Relaxed structures from a DFT study of interstitial Na at the coherent twin boundary on (111) in C (Fd-3m)

They can include metastable forms and reference structures, such as a clean host or a free molecule. Learned potentials proposed many of the starting structures, and made any amorphous part.

A guest at one site (C432Na, charge +1), relaxed in r2SCAN:
433
Lattice="7.5515 -4.3599 0 0 8.7197 0 0 0 37.0507" pbc="T T T"
C 3.777 -2.181 1.492
C 6.295 -2.181 1.492
C 0.002 -0.001 1.492
C 2.519 -0.001 1.492
C 5.036 -0.001 1.492
C 1.261 2.179 1.492
C 3.778 2.179 1.492
C 6.295 2.179 1.492
C 0.002 4.359 1.492
C 2.519 4.359 1.492
C 5.036 4.359 1.492
C 1.26 6.539 1.492
C 5.036 -2.907 2.004
C 1.26 -0.728 2.004
C 3.777 -0.727 2.004
C 6.295 -0.727 2.004
C 0.002 1.452 2.004
C 2.519 1.453 2.004
C 5.036 1.452 2.004
C 1.261 3.632 2.004
C 3.778 3.633 2.004
C 6.295 3.632 2.004
C 0.002 5.812 2.004
C 2.519 5.812 2.004
C 5.035 -2.907 3.542
C 1.261 -0.728 3.542
C 3.777 -0.727 3.542
C 6.294 -0.727 3.542
C 0.002 1.452 3.543
C 2.52 1.453 3.542
C 5.036 1.452 3.543
C 1.261 3.633 3.542
C 3.779 3.633 3.542
C 6.295 3.631 3.542
C 0.002 5.811 3.542
C 2.519 5.812 3.543
C 2.519 -1.454 4.056
C 5.034 -1.453 4.054
C 1.261 0.725 4.054
C 3.778 0.726 4.056
C 6.294 0.725 4.056
C 0.002 2.907 4.054
C 2.521 2.907 4.054
C 5.037 2.905 4.056
C 1.261 5.085 4.056
C 3.778 5.086 4.056
C 6.294 5.085 4.054
C 0.002 7.263 4.054
C 2.518 -1.455 5.595
C 5.032 -1.452 5.591
C 1.263 0.724 5.591
C 3.778 0.727 5.595
C 6.294 0.725 5.595
C 0.002 2.908 5.591
C 2.523 2.908 5.591
C 5.037 2.905 5.595
C 1.261 5.085 5.595
C 3.777 5.087 5.595
C 6.293 5.084 5.591
C 0.002 7.26 5.591
C 3.775 -2.18 6.108
C 6.288 -2.177 6.097
C 2.521 -0.002 6.107
C 5.034 0.001 6.108
C 1.268 2.183 6.097
C 3.78 2.18 6.108
C 6.295 2.176 6.108
C 0.002 4.361 6.107
C 2.522 4.361 6.108
C 5.035 4.358 6.107
C 1.261 6.536 6.108
C 0.002 8.711 6.097
C 6.283 -2.174 7.625
C 2.523 -0.003 7.648
C 5.033 0.002 7.65
C 1.272 2.186 7.625
C 3.782 2.18 7.65
C 6.294 2.175 7.65
C 0.002 4.364 7.648
C 2.522 4.362 7.65
C 5.032 4.357 7.648
C 1.262 6.535 7.65
C 3.774 6.54 7.65
C 0.002 8.705 7.625
C 0.002 1.452 8.087
C 3.777 -0.727 8.173
C 6.291 -0.718 8.158
C 2.529 1.451 8.158
C 5.036 1.452 8.173
C 1.264 3.642 8.158
C 3.778 3.633 8.173
C 6.288 3.624 8.158
C 0.002 5.812 8.173
C 2.519 5.812 8.173
C 5.026 5.81 8.158
C 1.267 7.984 8.158
C 0.002 1.452 9.548
C 3.769 -0.723 9.748
C 6.273 -0.704 9.727
C 2.551 1.46 9.727
C 5.036 1.452 9.748
C 3.786 3.637 9.748
C 6.286 3.601 9.727
C 1.283 3.656 9.727
C 0.002 5.802 9.748
C 2.519 5.812 9.748
C 5.005 5.82 9.727
C 1.27 7.961 9.727
C 6.2 -2.126 10.192
C 1.356 2.234 10.192
C 0.002 8.609 10.192
C 2.513 0.002 10.27
C 5.022 0.012 10.269
C 3.796 2.185 10.269
C 6.291 2.16 10.269
C 0.002 4.352 10.27
C 2.534 4.371 10.269
C 5.042 4.362 10.27
C 1.264 6.52 10.269
C 3.76 6.545 10.269
Na 0.002 1.452 11.28
C 2.542 -0.014 11.833
C 5.023 0.016 11.826
C 3.799 2.182 11.826
C 6.287 2.159 11.826
C 5.013 4.345 11.833
C 0.002 4.386 11.833
C 2.532 4.376 11.826
C 1.269 6.519 11.826
C 3.756 6.542 11.826
C 6.149 -2.097 11.891
C 1.406 2.263 11.891
C 0.002 8.551 11.891
C 3.785 0.734 12.346
C 6.284 0.728 12.346
C 5.04 2.895 12.346
C 1.271 5.088 12.346
C 3.771 5.094 12.346
C 2.515 7.255 12.346
C 4.97 -1.416 12.372
C 1.343 0.678 12.416
C 2.586 2.944 12.372
C 0.002 3.001 12.416
C 6.212 5.038 12.416
C 0.002 7.189 12.372
C 5.018 -1.444 13.915
C 1.279 0.715 13.922
C 3.781 0.728 13.899
C 6.291 0.727 13.899
C 0.002 2.926 13.922
C 2.537 2.916 13.915
C 5.037 2.902 13.899
C 1.264 5.087 13.899
C 3.775 5.088 13.899
C 6.277 5.075 13.922
C 0.002 7.245 13.915
C 2.518 7.262 13.899
C 3.77 -0.723 14.422
C 6.286 -0.72 14.424
C 0.002 1.452 14.408
C 2.53 1.456 14.424
C 5.036 1.452 14.414
C 1.27 3.64 14.424
C 3.785 3.637 14.422
C 6.293 3.621 14.424
C 0.002 5.803 14.422
C 2.519 5.812 14.414
C 5.025 5.816 14.424
C 1.263 7.98 14.424
C 5.032 -2.905 15.961
C 3.773 -0.725 15.961
C 6.291 -0.725 15.961
C 0.002 1.452 15.953
C 2.524 1.455 15.961
C 5.036 1.452 15.957
C 1.265 3.635 15.961
C 3.782 3.635 15.961
C 6.295 3.627 15.961
C 0.002 5.807 15.961
C 2.519 5.812 15.957
C 1.261 7.987 15.961
C 3.775 -2.179 16.472
C 6.293 -2.18 16.468
C 2.518 0 16.473
C 5.034 0.001 16.472
C 1.262 2.18 16.468
C 3.78 2.181 16.472
C 6.295 2.176 16.472
C 0.002 4.358 16.473
C 2.522 4.36 16.472
C 5.037 4.359 16.473
C 1.261 6.536 16.472
C 0.002 8.717 16.468
C 3.777 -2.18 18.01
C 6.295 -2.181 18.008
C 0.002 -0.001 18.008
C 2.518 0 18.011
C 5.035 0 18.01
C 1.26 2.179 18.008
C 3.779 2.18 18.01
C 6.295 2.178 18.01
C 0.002 4.358 18.011
C 2.52 4.36 18.01
C 5.037 4.359 18.011
C 1.261 6.538 18.01
C 6.295 -3.634 18.521
C 2.519 -1.454 18.523
C 5.036 -1.454 18.521
C 1.26 0.726 18.521
C 3.777 0.726 18.523
C 6.295 0.725 18.523
C 0.002 2.905 18.521
C 2.52 2.906 18.521
C 5.037 2.906 18.523
C 1.261 5.085 18.523
C 3.778 5.086 18.523
C 0.002 7.265 18.521
C 6.295 -3.634 20.06
C 2.519 -1.454 20.061
C 5.036 -1.454 20.06
C 1.26 0.726 20.06
C 3.777 0.726 20.061
C 6.295 0.725 20.061
C 0.002 2.905 20.06
C 2.519 2.906 20.06
C 5.037 2.906 20.061
C 1.261 5.085 20.061
C 3.778 5.086 20.061
C 0.002 7.266 20.06
C 5.036 -2.907 20.572
C 1.26 -0.727 20.572
C 3.778 -0.728 20.573
C 6.295 -0.728 20.572
C 0.002 1.452 20.573
C 2.519 1.452 20.572
C 5.036 1.452 20.573
C 1.261 3.632 20.572
C 3.778 3.632 20.573
C 6.295 3.632 20.572
C 0.002 5.812 20.573
C 2.519 5.812 20.573
C 5.036 -2.907 22.111
C 1.26 -0.727 22.111
C 3.778 -0.728 22.111
C 6.295 -0.728 22.111
C 0.002 1.452 22.111
C 2.519 1.452 22.111
C 5.036 1.452 22.111
C 1.26 3.632 22.111
C 3.778 3.632 22.111
C 6.295 3.632 22.111
C 0.002 5.812 22.111
C 2.519 5.812 22.111
C 3.778 -2.181 22.623
C 6.295 -2.181 22.623
C 0.002 -0.001 22.623
C 2.519 -0.001 22.623
C 5.036 -0.001 22.623
C 1.26 2.179 22.623
C 3.778 2.179 22.623
C 6.295 2.179 22.623
C 0.002 4.359 22.623
C 2.519 4.359 22.623
C 5.036 4.359 22.623
C 1.26 6.539 22.623
C 3.778 -2.181 24.161
C 6.295 -2.181 24.161
C 0.002 -0.001 24.161
C 2.519 -0.001 24.161
C 5.036 -0.001 24.161
C 1.26 2.179 24.161
C 3.778 2.179 24.161
C 6.295 2.179 24.161
C 0.002 4.359 24.161
C 2.519 4.359 24.161
C 5.036 4.359 24.161
C 1.26 6.539 24.161
C 6.295 -3.634 24.674
C 2.519 -1.454 24.673
C 5.036 -1.454 24.674
C 1.26 0.726 24.674
C 3.778 0.726 24.673
C 6.295 0.726 24.673
C 0.002 2.906 24.674
C 2.519 2.906 24.674
C 5.036 2.906 24.673
C 1.26 5.086 24.673
C 3.778 5.086 24.673
C 0.002 7.266 24.674
C 6.295 -3.634 26.21
C 2.519 -1.454 26.21
C 5.036 -1.454 26.21
C 1.26 0.726 26.21
C 3.778 0.726 26.21
C 6.295 0.726 26.21
C 0.002 2.906 26.21
C 2.519 2.906 26.21
C 5.036 2.906 26.21
C 1.26 5.086 26.21
C 3.778 5.086 26.21
C 0.002 7.266 26.21
C 5.036 -2.907 26.726
C 1.26 -0.728 26.726
C 3.778 -0.728 26.726
C 6.295 -0.728 26.726
C 0.002 1.452 26.726
C 2.519 1.452 26.726
C 5.036 1.452 26.726
C 1.26 3.632 26.726
C 3.778 3.632 26.726
C 6.295 3.632 26.726
C 0.002 5.812 26.726
C 2.519 5.812 26.726
C 5.036 -2.907 28.288
C 1.26 -0.728 28.288
C 3.778 -0.728 28.288
C 6.295 -0.728 28.288
C 0.002 1.452 28.288
C 2.519 1.452 28.288
C 5.036 1.452 28.288
C 1.26 3.632 28.288
C 3.778 3.632 28.288
C 6.295 3.632 28.288
C 0.002 5.812 28.288
C 2.519 5.812 28.288
C 6.295 -3.634 28.804
C 2.519 -1.454 28.804
C 5.036 -1.454 28.804
C 1.26 0.726 28.804
C 3.778 0.726 28.804
C 6.295 0.726 28.804
C 0.002 2.906 28.804
C 2.519 2.906 28.804
C 5.036 2.906 28.804
C 1.26 5.086 28.804
C 3.778 5.086 28.804
C 0.002 7.266 28.804
C 6.295 -3.634 30.341
C 2.519 -1.454 30.341
C 5.036 -1.454 30.341
C 1.26 0.726 30.341
C 3.778 0.726 30.341
C 6.295 0.726 30.341
C 0.002 2.906 30.341
C 2.519 2.906 30.341
C 5.036 2.906 30.341
C 1.26 5.086 30.341
C 3.778 5.086 30.341
C 0.002 7.266 30.341
C 3.778 -2.181 30.853
C 6.295 -2.181 30.853
C 0.002 -0.001 30.853
C 2.519 -0.001 30.853
C 5.036 -0.001 30.853
C 1.26 2.179 30.853
C 3.778 2.179 30.853
C 6.295 2.179 30.853
C 0.002 4.359 30.853
C 2.519 4.359 30.853
C 5.036 4.359 30.853
C 1.26 6.539 30.853
C 3.778 -2.181 32.391
C 6.295 -2.181 32.391
C 0.002 -0.001 32.391
C 2.519 -0.001 32.391
C 5.036 -0.001 32.391
C 1.26 2.179 32.391
C 3.778 2.179 32.391
C 6.295 2.179 32.391
C 0.002 4.359 32.391
C 2.519 4.359 32.391
C 5.036 4.359 32.391
C 1.26 6.539 32.391
C 5.036 -2.907 32.904
C 1.26 -0.728 32.904
C 3.778 -0.728 32.904
C 6.295 -0.728 32.904
C 0.002 1.452 32.904
C 2.519 1.452 32.904
C 5.036 1.452 32.904
C 1.26 3.632 32.904
C 3.778 3.632 32.904
C 6.295 3.632 32.904
C 0.002 5.812 32.904
C 2.519 5.812 32.904
C 5.036 -2.907 34.442
C 1.26 -0.728 34.442
C 3.778 -0.728 34.442
C 6.295 -0.728 34.442
C 0.002 1.452 34.442
C 2.519 1.452 34.442
C 5.036 1.452 34.442
C 1.26 3.632 34.442
C 3.778 3.632 34.442
C 6.295 3.632 34.442
C 0.002 5.812 34.442
C 2.519 5.812 34.442
C 6.295 -3.634 34.954
C 2.519 -1.454 34.954
C 5.036 -1.454 34.954
C 1.26 0.726 34.954
C 3.778 0.726 34.954
C 6.295 0.726 34.954
C 0.002 2.906 34.954
C 2.519 2.906 34.954
C 5.036 2.906 34.954
C 1.26 5.086 34.954
C 3.778 5.086 34.954
C 0.002 7.266 34.954
C 6.295 -3.634 36.492
C 2.519 -1.454 36.492
C 5.036 -1.454 36.492
C 1.26 0.726 36.492
C 3.778 0.726 36.492
C 6.295 0.726 36.492
C 0.002 2.906 36.492
C 2.519 2.906 36.492
C 5.036 2.906 36.492
C 1.26 5.086 36.492
C 3.778 5.086 36.492
C 0.002 7.265 36.492
C 3.778 -2.181 37.004
C 6.295 -2.181 37.005
C 0.002 -0.001 37.005
C 2.519 -0.001 37.004
C 5.036 -0.001 37.004
C 1.26 2.179 37.005
C 3.778 2.179 37.004
C 6.295 2.179 37.004
C 0.002 4.359 37.004
C 2.519 4.359 37.004
C 5.036 4.359 37.004
C 1.26 6.539 37.004
